Relaxed crystal structures

SrErZn4 (P6/mmm), relaxed in r2SCAN:
{"group": "P6/mmm", "cell": {"a": 4.507, "c": 7.488}, "sites": [["Sr", "1a", 0, 0, 0], ["Er", "1b", 0, 0, 0.5], ["Zn", "4h", "1/3", "2/3", 0.306]]}

BaCaCd4 (P6/mmm), relaxed in r2SCAN:
{"group": "P6/mmm", "cell": {"a": 5.035, "c": 8.172}, "sites": [["Ba", "1a", 0, 0, 0], ["Ca", "1b", 0, 0, 0.5], ["Cd", "4h", "1/3", "2/3", 0.3016]]}

LaScZn4 (P6/mmm), relaxed in r2SCAN:
{"group": "P6/mmm", "cell": {"a": 4.382, "c": 7.272}, "sites": [["La", "1a", 0, 0, 0], ["Sc", "1b", 0, 0, 0.5], ["Zn", "4h", "1/3", "2/3", 0.3035]]}

YMgZn4 (P6/mmm), relaxed in r2SCAN:
{"group": "P6/mmm", "cell": {"a": 4.299, "c": 6.817}, "sites": [["Y", "1a", 0, 0, 0], ["Mg", "1b", 0, 0, 0.5], ["Zn", "4h", "1/3", "2/3", 0.2833]]}

LiSrGa4 (P6/mmm), relaxed in r2SCAN:
{"group": "P6/mmm", "cell": {"a": 4.361, "c": 7.434}, "sites": [["Li", "1a", 0, 0, 0], ["Sr", "1b", 0, 0, 0.5], ["Ga", "4h", "1/3", "2/3", 0.201]]}

BaYCd4 (P6/mmm), relaxed in r2SCAN:
{"group": "P6/mmm", "cell": {"a": 4.969, "c": 8.192}, "sites": [["Ba", "1a", 0, 0, 0], ["Y", "1b", 0, 0, 0.5], ["Cd", "4h", "1/3", "2/3", 0.3079]]}

SrErCd4 (P6/mmm), relaxed in r2SCAN:
{"group": "P6/mmm", "cell": {"a": 4.918, "c": 7.698}, "sites": [["Sr", "1a", 0, 0, 0], ["Er", "1b", 0, 0, 0.5], ["Cd", "4h", "1/3", "2/3", 0.2959]]}

BaErCd4 (P6/mmm), relaxed in r2SCAN:
{"group": "P6/mmm", "cell": {"a": 4.939, "c": 8.173}, "sites": [["Ba", "1a", 0, 0, 0], ["Er", "1b", 0, 0, 0.5], ["Cd", "4h", "1/3", "2/3", 0.3096]]}

SrCaCd4 (P6/mmm), relaxed in r2SCAN:
{"group": "P6/mmm", "cell": {"a": 4.999, "c": 7.734}, "sites": [["Sr", "1a", 0, 0, 0], ["Ca", "1b", 0, 0, 0.5], ["Cd", "4h", "1/3", "2/3", 0.2839]]}
